Relaxed structures from a DFT study of a neutral Pb atom on Si's site in clean Si(001)-2×1

They can include metastable forms and reference structures, such as a clean host or a free molecule. Learned potentials proposed many of the starting structures, and made any amorphous part.

A slab (H32PbSi223), relaxed in r2SCAN+rVV10 with the first 64 atoms held:
256
Lattice="15.3748 0 0 0 15.3748 0 0 0 32.5" pbc="T T F"
H 1.133 1.922 6
H 2.711 1.922 6
H 4.977 1.922 6
H 6.554 1.922 6
H 8.82 1.922 6
H 10.398 1.922 6
H 12.664 1.922 6
H 14.242 1.922 6
H 1.133 5.766 6
H 2.711 5.766 6
H 4.977 5.766 6
H 6.554 5.766 6
H 8.82 5.766 6
H 10.398 5.766 6
H 12.664 5.766 6
H 14.242 5.766 6
H 1.133 9.609 6
H 2.711 9.609 6
H 4.977 9.609 6
H 6.554 9.609 6
H 8.82 9.609 6
H 10.398 9.609 6
H 12.664 9.609 6
H 14.242 9.609 6
H 1.133 13.453 6
H 2.711 13.453 6
H 4.977 13.453 6
H 6.554 13.453 6
H 8.82 13.453 6
H 10.398 13.453 6
H 12.664 13.453 6
H 14.242 13.453 6
Si 0 1.922 6.968
Si 3.844 1.922 6.968
Si 7.687 1.922 6.968
Si 11.531 1.922 6.968
Si 0 5.766 6.968
Si 3.844 5.766 6.968
Si 7.687 5.766 6.968
Si 11.531 5.766 6.968
Si 0 9.609 6.968
Si 3.844 9.609 6.968
Si 7.687 9.609 6.968
Si 11.531 9.609 6.968
Si 0 13.453 6.968
Si 3.844 13.453 6.968
Si 7.687 13.453 6.968
Si 11.531 13.453 6.968
Si 0 0 8.327
Si 3.844 0 8.327
Si 7.687 0 8.327
Si 11.531 0 8.327
Si 0 3.844 8.327
Si 3.844 3.844 8.327
Si 7.687 3.844 8.327
Si 11.531 3.844 8.327
Si 0 7.687 8.327
Si 3.844 7.687 8.327
Si 7.687 7.687 8.327
Si 11.531 7.687 8.327
Si 0 11.531 8.327
Si 3.844 11.531 8.327
Si 7.687 11.531 8.327
Si 11.531 11.531 8.327
Si 1.922 0 9.684
Si 5.764 0 9.691
Si 9.61 0 9.684
Si 13.453 0 9.691
Si 1.922 3.844 9.685
Si 5.755 3.827 9.676
Si 9.62 3.827 9.669
Si 13.453 3.845 9.693
Si 1.922 7.687 9.686
Si 5.768 7.687 9.691
Si 9.607 7.687 9.684
Si 13.452 7.687 9.693
Si 1.922 11.531 9.685
Si 5.755 11.547 9.676
Si 9.62 11.548 9.668
Si 13.453 11.53 9.693
Si 1.921 1.922 11.042
Si 9.61 1.918 11.045
Si 5.742 5.742 11.026
Si 9.633 5.741 11.012
Si 1.922 5.765 11.045
Si 1.922 9.609 11.045
Si 5.742 9.633 11.026
Si 9.633 9.634 11.012
Si 1.921 13.453 11.042
Si 9.61 13.457 11.045
Si 5.765 1.918 11.059
Si 13.454 1.922 11.056
Si 13.452 5.766 11.06
Si 13.452 9.609 11.06
Si 5.765 13.457 11.059
Si 13.454 13.453 11.056
Si 7.695 5.597 12.295
Si 7.695 9.778 12.295
Si 0.008 1.922 12.412
Si 3.834 1.92 12.412
Si 7.696 1.897 12.416
Si 11.524 1.92 12.412
Si 0.008 5.766 12.415
Si 3.834 5.763 12.417
Si 11.522 5.764 12.418
Si 0.008 9.609 12.415
Si 3.834 9.612 12.417
Si 11.522 9.612 12.418
Si 0.008 13.452 12.412
Si 3.834 13.455 12.412
Si 7.695 13.477 12.416
Si 11.524 13.455 12.412
Si 0.017 0 13.774
Si 3.834 0 13.776
Si 7.705 0 13.782
Si 11.524 0 13.776
Si 0.009 3.843 13.775
Si 3.823 3.84 13.775
Si 7.696 3.799 13.778
Si 11.519 3.841 13.775
Si 0.018 7.687 13.777
Si 3.788 7.688 13.779
Pb 7.713 7.687 13.792
Si 11.567 7.688 13.783
Si 0.009 11.531 13.776
Si 3.823 11.535 13.775
Si 11.518 11.535 13.775
Si 7.696 11.575 13.777
Si 5.769 0 15.113
Si 13.46 0 15.11
Si 5.755 3.845 15.109
Si 13.45 3.843 15.113
Si 13.483 7.687 15.117
Si 5.755 11.53 15.109
Si 13.45 11.532 15.112
Si 1.925 0 15.164
Si 9.617 0 15.167
Si 1.915 3.843 15.166
Si 9.611 3.845 15.164
Si 1.903 7.687 15.171
Si 5.595 7.688 15.242
Si 1.915 11.532 15.166
Si 9.61 11.53 15.164
Si 9.796 7.687 15.306
Si 1.92 1.921 16.539
Si 5.763 1.924 16.462
Si 9.613 1.924 16.539
Si 13.454 1.921 16.462
Si 5.734 5.739 16.504
Si 1.92 5.762 16.543
Si 13.456 5.762 16.467
Si 1.92 9.613 16.543
Si 5.735 9.636 16.504
Si 13.456 9.613 16.466
Si 1.921 13.454 16.538
Si 5.763 13.451 16.463
Si 9.613 13.451 16.539
Si 13.454 13.454 16.462
Si 9.642 5.736 16.585
Si 9.642 9.639 16.585
Si 3.88 1.921 17.864
Si 7.648 1.924 17.858
Si 11.575 1.92 17.865
Si 15.335 1.922 17.863
Si 3.862 5.743 17.897
Si 11.596 5.742 17.897
Si 7.648 5.768 17.865
Si 15.336 5.761 17.867
Si 3.862 9.631 17.897
Si 7.648 9.608 17.866
Si 11.595 9.632 17.897
Si 15.336 9.614 17.867
Si 3.881 13.453 17.864
Si 7.648 13.452 17.859
Si 11.574 13.454 17.865
Si 15.335 13.454 17.863
Si 3.875 0 19.225
Si 7.604 0 19.217
Si 11.567 -0.001 19.227
Si 15.289 0 19.222
Si 3.914 3.826 19.246
Si 7.655 3.842 19.224
Si 11.633 3.826 19.247
Si 15.341 3.84 19.23
Si 3.872 7.687 19.232
Si 7.603 7.687 19.225
Si 11.571 7.687 19.23
Si 15.29 7.688 19.222
Si 3.914 11.548 19.246
Si 7.655 11.533 19.225
Si 11.633 11.548 19.247
Si 15.341 11.536 19.229
Si 1.887 0 20.463
Si 9.576 0 20.459
Si 1.944 3.833 20.481
Si 9.644 3.84 20.461
Si 1.885 7.688 20.467
Si 9.58 7.687 20.459
Si 1.944 11.543 20.479
Si 9.644 11.533 20.463
Si 5.736 0 20.697
Si 13.425 0 20.705
Si 5.797 3.841 20.703
Si 13.495 3.833 20.72
Si 5.734 7.687 20.702
Si 13.427 7.687 20.706
Si 5.797 11.535 20.704
Si 13.495 11.542 20.72
Si 1.915 1.913 21.81
Si 9.608 1.92 21.796
Si 1.918 5.765 21.801
Si 9.611 5.764 21.792
Si 1.918 9.612 21.8
Si 9.612 9.608 21.793
Si 1.914 13.463 21.809
Si 9.608 13.454 21.797
Si 5.767 1.918 22.106
Si 13.462 1.914 22.12
Si 5.767 5.763 22.104
Si 13.456 5.766 22.111
Si 5.766 9.61 22.104
Si 13.457 9.61 22.11
Si 5.766 13.457 22.106
Si 13.462 13.46 22.12
Si 7.8 1.813 23.347
Si 3.733 2.023 23.347
Si 11.42 2.029 23.343
Si 3.734 5.659 23.343
Si 11.418 5.659 23.341
Si 7.802 5.872 23.34
Si 7.8 9.501 23.339
Si 3.733 9.718 23.341
Si 11.42 9.716 23.343
Si 3.732 13.35 23.346
Si 11.421 13.349 23.344
Si 7.799 13.562 23.346
Si 0.114 1.801 23.365
Si 0.112 5.871 23.353
Si 0.114 9.504 23.353
Si 0.115 13.571 23.366
Si 2.848 -0.001 24.098
Si 10.537 0.001 24.08
Si 0.992 3.839 24.084
Si 8.684 3.843 24.08
Si 2.854 7.688 24.079
Si 10.534 7.688 24.08
Si 0.997 11.535 24.089
Si 8.68 11.531 24.076
Si 0.63 0 24.839
Si 8.319 0 24.804
Si 3.214 3.843 24.796
Si 10.905 3.844 24.8
Si 0.636 7.687 24.806
Si 8.312 7.687 24.8
Si 3.22 11.532 24.801
Si 10.9 11.532 24.796
